Relaxed point defects in Lu4Hf3O12 (P-1)

Each is one defect in a periodic cell, named by the atoms that it adds and removes. Nearby atoms may have rearranged, and its site needn't be the most stable one. Unless it was free, the lattice is the bulk crystal's, which may come from another functional.

One interstitial O atom (Hf18Lu24O73, charge -1, atomic moments summing to 0.9 μB), loosely relaxed in r2SCAN:
115
Lattice="-7.2972 6.2581 -0.0024 2.0277 2.4069 -12.1709 -11.4948 -6.2566 -0.0018" pbc="T T T"
O -7.875 -1.624 -11.876
O -11.067 3.328 -11.79
O -9.024 4.937 -11.804
O -2.727 4.913 -11.797
O -10.15 -2.878 -11.74
O -4.887 3.409 -11.712
Lu -13.091 4.089 -11.516
Lu -6.908 4.248 -11.525
Lu -0.65 4.202 -11.513
Hf -10.932 1.272 -11.192
O -6.96 1.84 -11.155
Hf -4.958 1.282 -11.019
O -13.105 1.666 -10.954
O -0.763 1.736 -11.026
Hf -5.982 7.585 -11.012
O -8.927 0.489 -10.738
O -5.619 5.706 -10.25
O -10.967 -0.582 -10.199
O -4.568 -0.584 -10.249
Lu -8.936 -1.755 -9.983
Lu -3.756 4.421 -9.968
Lu -10.015 4.441 -9.945
O -3.556 2.137 -9.686
O -16.079 2.173 -9.692
O -6.63 -2.397 -9.478
O -10.051 2.279 -9.498
O -7.747 3.816 -9.506
O -1.452 3.872 -9.441
Hf -7.978 1.736 -9.236
Hf -14.086 1.834 -9.088
Hf -1.583 1.85 -9.101
O -5.946 1.367 -8.818
O 0.371 1.371 -8.722
O -14.473 -0.2 -8.634
O -9.148 6.068 -8.626
O -8.049 -0.247 -8.477
Lu -5.704 -0.789 -8.297
O -12.318 1.336 -8.341
Lu -6.741 5.437 -8.333
Lu -11.952 -0.782 -8.247
O -10.036 -1.954 -8.016
O -11.091 4.347 -7.962
O -4.852 4.269 -8.023
Lu -9.726 -3.969 -7.308
Lu -10.762 2.316 -7.273
Lu -4.55 2.264 -7.323
O -14.818 2.138 -7.168
O -8.511 2.106 -7.22
O -2.276 2.072 -7.171
Hf -15.16 -0.728 -6.753
Hf -8.863 -0.727 -6.678
Hf -2.609 -0.69 -6.736
O -5.485 6.415 -6.565
O -13.092 -1.383 -6.507
O -6.775 -1.399 -6.472
O -10.672 0.162 -6.492
O -4.446 0.193 -6.547
O -7.842 4.894 -6.526
O -6.085 2.235 -5.65
O -9.975 3.796 -5.654
O -3.731 3.751 -5.684
O -11.315 -4.029 -5.637
O -8.963 -2.494 -5.634
O -12.355 2.26 -5.563
Hf -7.923 3.099 -5.494
Hf -1.655 3.092 -5.464
Hf -6.892 -3.157 -5.432
O -14.552 0.319 -5.05
O -8.234 0.316 -4.998
O -1.996 0.304 -5.003
Lu -12.286 0.145 -4.908
Lu -6.005 0.121 -4.903
Lu -7.05 6.374 -4.913
O -11.938 -1.882 -4.209
O -6.717 4.371 -4.194
O -5.723 -1.868 -4.138
Lu -11.118 3.221 -3.884
Lu -4.847 3.192 -3.888
Lu -10.071 -3.063 -3.846
O -8.627 2.607 -3.587
O -2.351 2.584 -3.579
O -7.65 -3.655 -3.532
O -10.889 1.044 -3.459
O -4.617 1.032 -3.468
O -17.168 1.009 -3.425
Hf -15.175 0.55 -3.104
Hf -8.919 0.582 -3.06
Hf -2.654 0.562 -3.07
O -15.299 -1.491 -2.739
O -9.11 -1.442 -2.651
O -10.126 4.805 -2.712
O -13.219 0.307 -2.589
O -0.699 0.21 -2.486
O -6.957 0.275 -2.466
Lu -13.009 -1.988 -2.298
Lu -6.792 -1.987 -2.198
Lu -7.787 4.228 -2.23
O -11.17 -3.336 -1.906
O -12.215 3.023 -1.942
O -5.914 2.988 -1.923
Hf -10.723 -5.225 -1.184
O -15.925 0.585 -1.164
O -9.691 0.948 -1.204
Hf -11.745 1.182 -1.244
O -3.489 0.733 -1.147
Hf -5.542 1.142 -1.145
O -11.779 -0.884 -0.744
Lu -9.882 -1.986 -0.571
Lu -16.025 -1.763 -0.627
Lu -3.589 -1.776 -0.646
O -13.901 -2.483 -0.409
O -5.602 -0.948 -0.446
O -8.774 3.85 -0.367
O -6.567 5.285 -0.43
O -7.75 -2.521 -0.337

One interstitial Lu atom (Hf18Lu25O72, charge +3), loosely relaxed in r2SCAN:
115
Lattice="-7.2972 6.2581 -0.0024 2.0277 2.4069 -12.1709 -11.4948 -6.2566 -0.0018" pbc="T T T"
O -10.15 -2.841 -11.849
O -2.77 4.81 -11.795
O -9.02 4.87 -11.811
O -11.207 3.389 -11.662
O -4.918 3.379 -11.736
O -7.974 -1.06 -11.592
Lu -5.894 -1.916 -11.547
Lu -0.843 3.9 -11.527
Lu -6.902 4.228 -11.501
Hf -5.973 7.522 -11.054
Hf -4.903 1.335 -10.999
O -13.307 1.576 -11.033
O -0.742 1.689 -11.027
O -6.958 1.815 -10.998
Hf -11.296 1.55 -10.705
O -5.586 5.709 -10.257
O -4.568 -0.535 -10.248
O -10.777 -0.426 -10.237
Lu -3.756 4.414 -9.927
Lu -9.977 4.512 -9.922
Lu -8.755 -1.913 -9.755
O -16.034 2.127 -9.78
O -3.505 2.168 -9.702
O -9.809 2.278 -9.552
O -6.609 -2.426 -9.472
O -1.406 3.85 -9.431
O -7.667 3.902 -9.445
Hf -14.14 1.783 -9.099
Hf -7.788 1.884 -9.058
Hf -1.559 1.829 -9.048
O -12.13 1.422 -8.741
O -5.857 1.408 -8.695
O 0.411 1.395 -8.711
O -14.36 -0.208 -8.614
O -8.073 -0.177 -8.572
O -9.144 6.084 -8.597
Lu -11.914 -0.804 -8.313
Lu -5.646 -0.772 -8.288
Lu -6.679 5.482 -8.283
O -10.024 -1.974 -8.006
O -11.074 4.314 -7.999
O -4.802 4.304 -7.989
Lu -10.721 2.319 -7.265
Lu -9.761 -3.982 -7.206
O -14.812 2.088 -7.187
O -8.482 2.104 -7.154
O -2.251 2.097 -7.156
Lu -4.496 2.298 -7.246
Hf -15.117 -0.698 -6.716
Hf -8.847 -0.698 -6.706
Hf -9.902 5.546 -6.723
O -10.685 0.18 -6.587
O -13.04 -1.371 -6.534
O -6.8 -1.39 -6.527
O -4.435 0.172 -6.549
O -7.83 4.898 -6.516
O -5.453 6.426 -6.518
O -12.344 2.244 -5.662
O -9.967 3.771 -5.663
O -3.7 3.803 -5.65
O -11.308 -4.025 -5.594
O -8.953 -2.474 -5.647
O -6.065 2.241 -5.628
Hf -6.877 -3.146 -5.465
Hf -7.897 3.123 -5.456
Hf -1.652 3.11 -5.472
Lu -12.231 0.137 -4.975
O -14.479 0.323 -4.995
O -8.249 0.315 -5.022
O -2.017 0.306 -5.023
Lu -6.005 0.115 -4.929
Lu -7.075 6.351 -4.914
O -11.968 -1.87 -4.175
O -5.699 -1.892 -4.187
O -6.723 4.358 -4.179
Lu -10.08 -3.041 -3.867
Lu -11.119 3.187 -3.897
Lu -4.854 3.185 -3.89
O -7.634 -3.639 -3.567
O -8.652 2.585 -3.58
O -2.424 2.588 -3.606
O -10.909 1.017 -3.474
O -4.643 1.007 -3.483
O -17.163 0.989 -3.436
Hf -2.711 0.528 -3.121
Hf -15.149 0.629 -3.083
Hf -8.943 0.582 -3.131
O -15.385 -1.42 -2.704
O -9.092 -1.439 -2.747
O -10.128 4.768 -2.737
O -0.691 0.14 -2.619
O -6.994 0.242 -2.481
Lu -13.236 -1.932 -2.426
O -13.257 0.285 -2.401
Lu -7.822 4.16 -2.256
Lu -6.748 -2.005 -2.25
O -11.207 -3.409 -1.937
O -5.933 2.947 -1.929
O -12.212 2.959 -1.924
Hf -10.693 -5.388 -1.47
O -3.548 0.591 -1.182
O -9.764 0.717 -1.151
O -15.98 0.838 -1.151
Hf -5.601 1.074 -1.181
Hf -11.828 1.15 -1.121
Lu -3.601 -1.816 -0.679
Lu -9.668 -1.497 -0.655
O -14.023 -2.8 -0.593
Lu -16.102 -1.931 -0.63
O -6.588 5.287 -0.518
O -7.737 -2.4 -0.383
O -5.588 -0.971 -0.445
O -8.777 3.802 -0.368
O -11.855 -1.008 -0.32
Lu -12.013 -3.13 -0.003

One interstitial Lu atom (Hf18Lu25O72, charge +2, atomic moments summing to 0.8 μB), loosely relaxed in r2SCAN:
115
Lattice="-7.2972 6.2581 -0.0024 2.0277 2.4069 -12.1709 -11.4948 -6.2566 -0.0018" pbc="T T T"
O -2.77 4.823 -11.784
O -9.017 4.867 -11.813
O -10.156 -2.871 -11.727
O -11.204 3.389 -11.692
O -4.915 3.376 -11.733
O -7.974 -1.08 -11.59
Lu -5.89 -1.932 -11.538
Lu -0.827 3.931 -11.471
Lu -6.906 4.222 -11.505
Hf -4.918 1.323 -11.009
O -13.311 1.563 -11.038
O -0.762 1.687 -11.012
O -6.966 1.794 -11.02
Hf -5.976 7.53 -11.042
Hf -11.276 1.471 -10.789
O -4.567 -0.544 -10.251
O -10.849 -0.564 -10.219
O -5.603 5.697 -10.249
Lu -3.769 4.408 -9.926
Lu -9.991 4.465 -9.94
Lu -8.806 -1.949 -9.771
O -16.043 2.095 -9.724
O -3.532 2.152 -9.69
O -9.803 2.216 -9.609
O -6.624 -2.435 -9.468
O -7.674 3.883 -9.452
O -1.459 3.831 -9.398
Hf -14.115 1.778 -9.099
Hf -7.801 1.861 -9.08
Hf -1.579 1.809 -9.045
O -12.123 1.389 -8.736
O -5.869 1.386 -8.697
O 0.389 1.385 -8.691
O -14.379 -0.213 -8.61
O -8.096 -0.193 -8.577
O -9.158 6.06 -8.609
Lu -11.918 -0.816 -8.306
Lu -5.654 -0.788 -8.295
Lu -6.691 5.47 -8.288
O -10.026 -1.986 -7.98
O -11.076 4.299 -8.002
O -4.815 4.293 -7.986
Lu -10.725 2.304 -7.275
Lu -4.503 2.287 -7.254
Lu -9.749 -3.995 -7.214
O -14.794 2.088 -7.18
O -8.483 2.124 -7.172
O -2.263 2.061 -7.141
Hf -15.122 -0.703 -6.716
Hf -8.849 -0.703 -6.707
Hf -9.9 5.543 -6.723
O -10.684 0.176 -6.574
O -4.437 0.163 -6.551
O -13.059 -1.37 -6.529
O -6.795 -1.378 -6.521
O -7.832 4.903 -6.514
O -5.46 6.417 -6.519
O -8.936 -2.475 -5.653
O -12.338 2.254 -5.662
O -9.965 3.767 -5.666
O -3.704 3.792 -5.657
O -11.311 -4.021 -5.607
O -6.063 2.248 -5.625
Hf -6.872 -3.14 -5.464
Hf -7.897 3.128 -5.455
Hf -1.651 3.115 -5.472
Lu -12.245 0.15 -4.967
O -14.497 0.325 -5.002
O -8.238 0.349 -5.036
O -2.017 0.285 -5.003
Lu -5.998 0.125 -4.921
Lu -7.072 6.367 -4.903
O -11.969 -1.858 -4.203
O -5.685 -1.882 -4.191
O -6.721 4.371 -4.178
Lu -10.076 -3.028 -3.876
Lu -11.107 3.2 -3.891
Lu -4.845 3.2 -3.883
O -7.616 -3.632 -3.571
O -8.638 2.609 -3.569
O -2.405 2.605 -3.604
O -10.888 1.027 -3.491
O -4.63 1.027 -3.479
O -17.169 1.026 -3.445
Hf -15.177 0.635 -3.082
Hf -8.922 0.602 -3.132
Hf -2.699 0.551 -3.097
O -9.039 -1.42 -2.778
O -15.371 -1.41 -2.712
O -10.122 4.787 -2.729
O -0.698 0.201 -2.562
O -13.248 0.317 -2.455
O -6.969 0.259 -2.489
Lu -13.19 -1.897 -2.413
Lu -6.733 -1.997 -2.252
Lu -7.805 4.209 -2.239
O -11.14 -3.27 -1.964
O -12.195 2.971 -1.93
O -5.933 2.956 -1.927
Hf -10.717 -5.312 -1.385
O -3.538 0.613 -1.157
O -9.743 0.721 -1.165
Hf -5.584 1.088 -1.169
O -15.976 0.849 -1.144
Hf -11.824 1.14 -1.134
Lu -3.595 -1.81 -0.674
Lu -9.678 -1.526 -0.707
O -14.024 -2.78 -0.6
Lu -16.105 -1.913 -0.642
O -6.593 5.281 -0.483
O -7.733 -2.413 -0.394
O -11.845 -0.979 -0.438
O -5.588 -0.966 -0.445
O -8.78 3.804 -0.367
Lu -12.014 -3.132 -0.008

One interstitial Hf atom (Hf19Lu24O72, charge +4), loosely relaxed in r2SCAN:
115
Lattice="-7.2972 6.2581 -0.0024 2.0277 2.4069 -12.1709 -11.4948 -6.2566 -0.0018" pbc="T T T"
Hf -9.98 -0.725 -12.168
O -10.142 -2.748 -11.902
O -2.748 4.809 -11.788
O -9.021 4.863 -11.811
O -11.202 3.364 -11.667
O -4.903 3.379 -11.719
O -8.058 -1.003 -11.586
Lu -5.879 -1.923 -11.546
Lu -0.852 3.862 -11.524
Lu -6.9 4.211 -11.49
Hf -4.888 1.329 -10.983
O -13.288 1.547 -11.032
O -0.722 1.682 -11.022
O -6.941 1.82 -10.983
Hf -5.97 7.473 -11.015
Hf -11.281 1.557 -10.692
O -10.72 -0.457 -10.299
O -4.556 -0.549 -10.249
O -5.576 5.688 -10.244
Lu -3.737 4.398 -9.916
Lu -9.958 4.507 -9.914
O -16.018 2.128 -9.81
Lu -8.737 -1.919 -9.725
O -3.481 2.155 -9.702
O -6.598 -2.433 -9.489
O -9.797 2.269 -9.541
O -1.387 3.84 -9.427
O -7.662 3.895 -9.433
Hf -14.135 1.767 -9.097
Hf -1.546 1.817 -9.035
Hf -7.771 1.88 -9.039
O -12.115 1.393 -8.748
O -5.839 1.398 -8.691
O 0.437 1.376 -8.726
O -14.354 -0.215 -8.605
O -8.062 -0.184 -8.562
O -9.129 6.077 -8.588
Lu -11.91 -0.824 -8.3
Lu -5.632 -0.783 -8.281
Lu -6.669 5.462 -8.264
O -10.02 -1.984 -8.007
O -11.066 4.303 -7.998
O -4.79 4.292 -7.981
Lu -10.716 2.311 -7.26
Lu -9.764 -3.993 -7.191
O -14.813 2.091 -7.192
O -2.245 2.092 -7.152
Lu -4.49 2.288 -7.229
O -8.478 2.087 -7.141
Hf -15.116 -0.71 -6.704
Hf -8.844 -0.701 -6.693
Hf -9.897 5.534 -6.717
O -10.685 0.17 -6.579
O -13.032 -1.383 -6.528
O -6.8 -1.402 -6.525
O -4.433 0.16 -6.542
O -7.828 4.888 -6.505
O -5.449 6.416 -6.506
O -12.346 2.235 -5.658
O -9.966 3.761 -5.658
O -11.308 -4.033 -5.584
O -8.961 -2.48 -5.634
O -6.063 2.233 -5.618
O -3.697 3.795 -5.635
Hf -6.877 -3.154 -5.457
Hf -1.654 3.093 -5.466
Hf -7.896 3.115 -5.447
Lu -12.228 0.13 -4.972
O -14.477 0.306 -4.973
O -8.25 0.302 -5.01
O -2.02 0.307 -5.022
Lu -6.004 0.104 -4.931
Lu -7.08 6.34 -4.905
O -11.972 -1.88 -4.156
O -5.706 -1.9 -4.18
O -6.728 4.347 -4.166
Lu -10.082 -3.04 -3.861
Lu -11.124 3.187 -3.899
Lu -4.863 3.177 -3.878
O -7.637 -3.648 -3.556
O -8.665 2.574 -3.575
O -2.436 2.578 -3.596
O -4.658 0.996 -3.468
O -17.176 1.002 -3.419
O -10.935 1.015 -3.433
Hf -2.726 0.513 -3.122
Hf -15.157 0.63 -3.067
Hf -8.95 0.575 -3.126
O -15.395 -1.429 -2.672
O -9.109 -1.448 -2.733
O -10.133 4.757 -2.731
O -0.701 0.123 -2.621
O -7.017 0.238 -2.455
Lu -13.255 -1.945 -2.436
O -13.274 0.266 -2.355
Lu -7.834 4.145 -2.251
Lu -6.756 -2.005 -2.244
O -11.272 -3.406 -1.865
O -5.941 2.941 -1.911
O -12.217 2.962 -1.919
Hf -10.717 -5.418 -1.472
O -3.554 0.575 -1.178
Hf -5.608 1.063 -1.175
O -9.773 0.711 -1.139
O -16.006 0.849 -1.132
Hf -11.825 1.175 -1.148
Lu -3.597 -1.818 -0.67
O -13.934 -2.853 -0.571
Lu -16.116 -1.939 -0.615
Lu -9.643 -1.469 -0.634
O -6.596 5.288 -0.495
O -7.747 -2.416 -0.372
O -5.592 -0.986 -0.439
O -8.772 3.786 -0.354
O -11.847 -1.11 -0.264

One interstitial Hf atom (Hf19Lu24O72, charge +3, atomic moments summing to 0.8 μB), loosely relaxed in r2SCAN:
115
Lattice="-7.2972 6.2581 -0.0024 2.0277 2.4069 -12.1709 -11.4948 -6.2566 -0.0018" pbc="T T T"
Hf -9.982 -0.725 -12.163
O -10.148 -2.8 -11.787
O -2.748 4.816 -11.782
O -9.019 4.858 -11.808
O -11.206 3.366 -11.68
O -4.903 3.376 -11.719
O -8.057 -0.994 -11.567
Lu -5.88 -1.932 -11.537
Lu -0.834 3.884 -11.484
Lu -6.9 4.212 -11.493
Hf -4.903 1.319 -10.993
O -13.276 1.532 -11.04
O -0.742 1.676 -11.01
O -6.948 1.81 -11.001
Hf -5.969 7.5 -11.02
Hf -11.247 1.465 -10.773
O -10.773 -0.582 -10.249
O -4.559 -0.554 -10.247
O -5.591 5.69 -10.243
Lu -3.748 4.401 -9.92
Lu -9.978 4.465 -9.928
O -16.018 2.101 -9.772
Lu -8.783 -1.945 -9.733
O -3.507 2.146 -9.693
O -9.79 2.215 -9.594
O -6.61 -2.439 -9.487
O -1.436 3.825 -9.401
O -7.669 3.881 -9.436
Hf -14.109 1.766 -9.101
Hf -7.786 1.859 -9.06
Hf -1.565 1.801 -9.035
O -12.105 1.372 -8.751
O -5.852 1.38 -8.695
O 0.416 1.377 -8.706
O -14.368 -0.217 -8.606
O -8.078 -0.197 -8.558
O -9.144 6.057 -8.597
Lu -11.908 -0.832 -8.306
Lu -5.644 -0.797 -8.285
Lu -6.681 5.462 -8.273
O -10.02 -1.997 -7.973
O -11.07 4.291 -7.999
O -4.802 4.287 -7.983
Lu -10.72 2.295 -7.272
Lu -9.752 -4.004 -7.192
O -14.797 2.087 -7.187
O -8.479 2.107 -7.157
Lu -4.498 2.281 -7.24
O -2.256 2.063 -7.14
Hf -15.118 -0.709 -6.708
Hf -8.845 -0.711 -6.692
Hf -9.898 5.531 -6.716
O -10.684 0.166 -6.57
O -13.048 -1.378 -6.532
O -6.796 -1.395 -6.515
O -4.436 0.154 -6.544
O -7.83 4.894 -6.502
O -5.457 6.409 -6.504
O -12.337 2.242 -5.658
O -9.965 3.756 -5.66
O -11.309 -4.03 -5.592
O -8.945 -2.486 -5.63
O -6.061 2.239 -5.617
O -3.702 3.788 -5.646
Hf -6.874 -3.155 -5.455
Hf -1.653 3.104 -5.467
Hf -7.897 3.119 -5.447
Lu -12.242 0.14 -4.97
O -14.494 0.309 -4.979
O -8.241 0.33 -5.021
O -2.019 0.286 -5.004
Lu -5.999 0.112 -4.921
Lu -7.075 6.356 -4.892
O -11.972 -1.867 -4.189
O -5.695 -1.894 -4.179
O -6.725 4.36 -4.164
Lu -10.085 -3.033 -3.855
Lu -11.113 3.189 -3.89
Lu -4.852 3.19 -3.874
O -7.624 -3.646 -3.556
O -8.651 2.593 -3.566
O -2.418 2.59 -3.6
O -10.913 1.015 -3.454
O -4.646 1.012 -3.465
O -17.184 1.021 -3.414
Hf -2.712 0.533 -3.101
Hf -15.179 0.63 -3.064
Hf -8.932 0.59 -3.126
O -9.062 -1.433 -2.759
O -15.383 -1.424 -2.674
O -10.126 4.77 -2.726
O -0.707 0.175 -2.569
O -6.99 0.246 -2.467
Lu -13.21 -1.915 -2.43
O -13.272 0.296 -2.395
Lu -6.746 -2.008 -2.241
Lu -7.818 4.184 -2.235
O -11.222 -3.286 -1.909
O -5.938 2.947 -1.913
O -12.202 2.962 -1.919
Hf -10.745 -5.331 -1.392
O -3.546 0.586 -1.158
O -9.753 0.719 -1.15
Hf -5.593 1.074 -1.167
O -16.015 0.865 -1.125
Hf -11.824 1.152 -1.143
Lu -3.595 -1.82 -0.667
Lu -9.658 -1.487 -0.675
O -13.935 -2.862 -0.592
Lu -16.112 -1.93 -0.624
O -6.589 5.286 -0.484
O -7.747 -2.423 -0.378
O -11.84 -1.059 -0.383
O -5.592 -0.983 -0.441
O -8.775 3.793 -0.354

O in place of one Lu atom (Hf18Lu23O73, charge +1), loosely relaxed in r2SCAN:
114
Lattice="-7.2972 6.2581 -0.0024 2.0277 2.4069 -12.1709 -11.4948 -6.2566 -0.0018" pbc="T T T"
O -10.152 -2.894 -11.821
O -7.981 -1.391 -11.814
O -8.987 4.897 -11.787
O -2.75 4.89 -11.826
O -11.141 3.369 -11.671
O -4.909 3.371 -11.692
Lu -13.154 4.178 -11.523
Lu -6.898 4.221 -11.493
Lu -0.628 4.217 -11.547
Hf -5.893 7.551 -11.21
Hf -4.963 1.26 -11.066
O -13.26 1.72 -11.058
Hf -11.227 1.282 -10.978
O -7.013 1.645 -11.019
O -0.645 1.6 -10.887
O -4.516 -0.559 -10.25
O -10.83 -0.625 -10.189
O -5.658 5.759 -10.216
Lu -8.953 -1.907 -10.019
Lu -3.765 4.44 -9.978
O -16.006 2.111 -9.932
Lu -9.946 4.402 -9.947
O -9.799 2.146 -9.678
O -3.579 2.131 -9.662
O -6.658 -2.372 -9.471
O -1.501 3.869 -9.533
O -7.656 3.819 -9.426
Hf -7.846 1.78 -9.107
Hf -14.165 1.86 -9.087
Hf -1.699 1.876 -9.118
O -12.149 1.381 -8.792
O -8.281 -0.277 -8.631
O -14.386 -0.19 -8.637
O -5.915 1.318 -8.645
O -9.019 6.112 -8.577
O 0.472 1.673 -8.415
Lu -12.097 -0.763 -8.347
Lu -5.584 -0.819 -8.299
Lu -6.655 5.458 -8.229
O -10.317 -2.471 -8.141
O -11.002 4.277 -8.009
O -4.799 4.27 -8.04
O -10.314 -3.729 -7.6
Lu -10.776 2.239 -7.302
Lu -4.493 2.281 -7.252
O -14.622 2.114 -7.167
O -2.216 2.191 -7.18
O -8.529 1.929 -7.146
Hf -15.172 -0.646 -6.713
O -10.701 0.064 -6.67
Hf -9.826 5.468 -6.696
Hf -8.741 -0.476 -6.623
O -13.069 -1.341 -6.519
O -6.738 -1.257 -6.516
O -4.343 0.158 -6.544
O -7.82 4.762 -6.523
O -5.512 6.299 -6.489
O -9.952 3.682 -5.665
O -3.731 3.805 -5.663
O -8.9 -2.21 -5.629
O -6.024 2.236 -5.622
O -12.337 2.259 -5.644
Hf -6.937 -3.069 -5.512
O -11.413 -4.06 -5.44
Hf -7.91 2.989 -5.4
Hf -1.662 3.177 -5.413
O -2 0.207 -4.984
O -14.514 0.256 -4.981
O -8.143 0.53 -4.971
Lu -12.274 0.147 -4.939
Lu -5.91 0.14 -4.885
Lu -7.014 6.365 -4.904
O -5.687 -1.875 -4.171
O -11.976 -1.836 -4.164
O -6.737 4.33 -4.182
Lu -10.046 -3.047 -3.968
Lu -11.11 3.184 -3.872
Lu -4.812 3.217 -3.859
O -7.638 -3.647 -3.618
O -10.855 1.008 -3.511
O -8.659 2.615 -3.491
O -2.397 2.605 -3.544
O -17.16 1.015 -3.412
O -4.616 1.049 -3.39
Hf -15.163 0.59 -3.077
Hf -2.642 0.559 -3.067
Hf -8.918 0.587 -3.008
O -15.322 -1.444 -2.689
O -9.067 -1.44 -2.715
O -10.131 4.8 -2.7
O -0.698 0.261 -2.509
O -6.952 0.249 -2.44
O -13.217 0.296 -2.446
Lu -7.786 4.253 -2.262
Lu -13.004 -1.979 -2.205
Lu -6.763 -2.011 -2.242
O -11.128 -3.251 -1.96
O -12.186 2.972 -1.905
O -5.924 2.973 -1.928
Hf -10.735 -5.12 -1.26
O -15.975 0.759 -1.157
Hf -5.525 1.119 -1.16
O -9.747 0.727 -1.12
O -3.468 0.659 -1.098
Hf -11.815 1.121 -1.106
Lu -16.082 -1.789 -0.654
Lu -9.86 -1.803 -0.668
Lu -3.583 -1.795 -0.641
O -6.583 5.304 -0.595
O -7.745 -2.488 -0.374
O -11.844 -0.958 -0.44
O -5.583 -0.967 -0.438
O -8.752 3.764 -0.414
O -13.984 -2.477 -0.341

O in place of one Lu atom (Hf18Lu23O73, charge -1), loosely relaxed in r2SCAN:
114
Lattice="-7.2972 6.2581 -0.0024 2.0277 2.4069 -12.1709 -11.4948 -6.2566 -0.0018" pbc="T T T"
O -10.166 -2.896 -11.787
O -7.973 -1.4 -11.82
O -8.99 4.892 -11.787
O -2.758 4.886 -11.831
O -11.132 3.38 -11.664
O -4.916 3.365 -11.719
Lu -13.151 4.179 -11.504
Lu -6.895 4.233 -11.501
Lu -0.635 4.236 -11.546
Hf -4.954 1.269 -11.062
Hf -5.927 7.564 -11.133
Hf -11.204 1.285 -10.974
O -7.005 1.644 -11.012
O -13.227 1.712 -11.04
O -0.725 1.573 -10.933
O -10.794 -0.596 -10.222
O -4.525 -0.553 -10.235
O -5.634 5.744 -10.234
Lu -8.931 -1.927 -9.994
O -15.906 2.102 -10.005
Lu -3.76 4.425 -9.975
Lu -9.945 4.416 -9.937
O -3.562 2.146 -9.69
O -9.778 2.162 -9.671
O -1.476 3.882 -9.533
O -6.639 -2.382 -9.441
O -7.638 3.855 -9.431
Hf -14.126 1.834 -9.087
Hf -7.827 1.815 -9.078
Hf -1.657 1.895 -9.093
O -12.106 1.367 -8.778
O -14.368 -0.207 -8.703
O 0.507 1.762 -8.748
O -8.224 -0.254 -8.598
O -5.894 1.354 -8.639
O -9.046 6.125 -8.582
Lu -12.022 -0.793 -8.345
Lu -5.613 -0.8 -8.287
Lu -6.635 5.539 -8.253
O -10.205 -2.283 -8.139
O -11.019 4.283 -8.007
O -4.8 4.318 -8.037
O -10.302 -3.703 -7.708
Lu -10.735 2.249 -7.294
O -8.496 2.093 -7.161
O -2.253 2.179 -7.157
Lu -4.506 2.344 -7.227
O -14.569 1.874 -7.122
Hf -8.808 -0.765 -6.655
Hf -15.15 -0.512 -6.741
Hf -9.862 5.516 -6.705
O -10.665 0.075 -6.639
O -6.756 -1.424 -6.538
O -13.071 -1.293 -6.529
O -4.399 0.168 -6.549
O -7.824 4.862 -6.534
O -5.513 6.351 -6.503
O -9.957 3.742 -5.66
O -3.754 3.883 -5.652
O -8.902 -2.443 -5.623
O -6.06 2.224 -5.606
O -12.284 2.254 -5.631
Hf -14.226 3.035 -5.489
Hf -7.896 3.108 -5.438
Hf -1.682 3.213 -5.41
O -11.512 -4.058 -5.297
Lu -12.252 0.15 -4.956
O -2.041 0.201 -4.977
O -8.226 0.303 -5.025
Lu -5.973 0.096 -4.904
O -14.483 0.334 -4.948
Lu -7.02 6.394 -4.916
O -5.7 -1.905 -4.174
O -6.732 4.362 -4.178
O -11.992 -1.799 -4.14
Lu -10.105 -3.09 -3.933
Lu -11.109 3.191 -3.876
Lu -4.82 3.214 -3.863
O -8.637 2.578 -3.56
O -7.611 -3.669 -3.545
O -10.882 1.015 -3.474
O -2.446 2.621 -3.54
O -17.155 1.001 -3.381
O -4.642 1.017 -3.421
Hf -8.93 0.552 -3.057
Hf -2.657 0.565 -3.075
Hf -15.17 0.58 -3.035
O -15.335 -1.45 -2.674
O -9.093 -1.463 -2.707
O -10.121 4.792 -2.701
O -6.968 0.242 -2.473
O -0.72 0.275 -2.485
O -13.233 0.286 -2.389
Lu -7.797 4.258 -2.26
Lu -13.017 -1.975 -2.197
Lu -6.766 -2.019 -2.241
O -11.17 -3.269 -1.935
O -12.185 2.97 -1.905
O -5.94 2.966 -1.932
Hf -10.746 -5.135 -1.22
Hf -5.534 1.121 -1.173
O -15.98 0.725 -1.116
O -9.728 0.736 -1.136
O -3.477 0.68 -1.113
Hf -11.796 1.121 -1.111
Lu -9.851 -1.828 -0.656
Lu -16.1 -1.785 -0.635
Lu -3.581 -1.799 -0.641
O -6.612 5.302 -0.575
O -5.586 -0.964 -0.457
O -7.73 -2.494 -0.367
O -11.825 -0.956 -0.428
O -8.757 3.774 -0.404
O -13.989 -2.471 -0.344
